Relaxed surfaces of ZrF2 (P63/mmc)

Miller indices refer to the conventional cell with roughly a = 3.1 Å, c = 10.3 Å. A slab's termination, or an adsorbate's site, needn't be the most stable one. Unless it was free, the lattice is the bulk crystal's, which may come from another functional.

A (0001) slab (8 F and 4 Zr atoms), relaxed in r2SCAN+D4:
12
Lattice="3.08 0 0 -1.54 2.6674 0 0 0 32.9319" pbc="T T F"
F 0 1.778 7.492
Zr 1.54 0.889 8.868
F 0 1.778 10.24
F 1.54 0.889 12.562
Zr 0 1.778 13.934
F 1.54 0.889 15.306
F 0 1.778 17.626
Zr 1.54 0.889 18.998
F 0 1.778 20.37
F 1.54 0.889 22.692
Zr 0 1.778 24.064
F 1.54 0.889 25.44
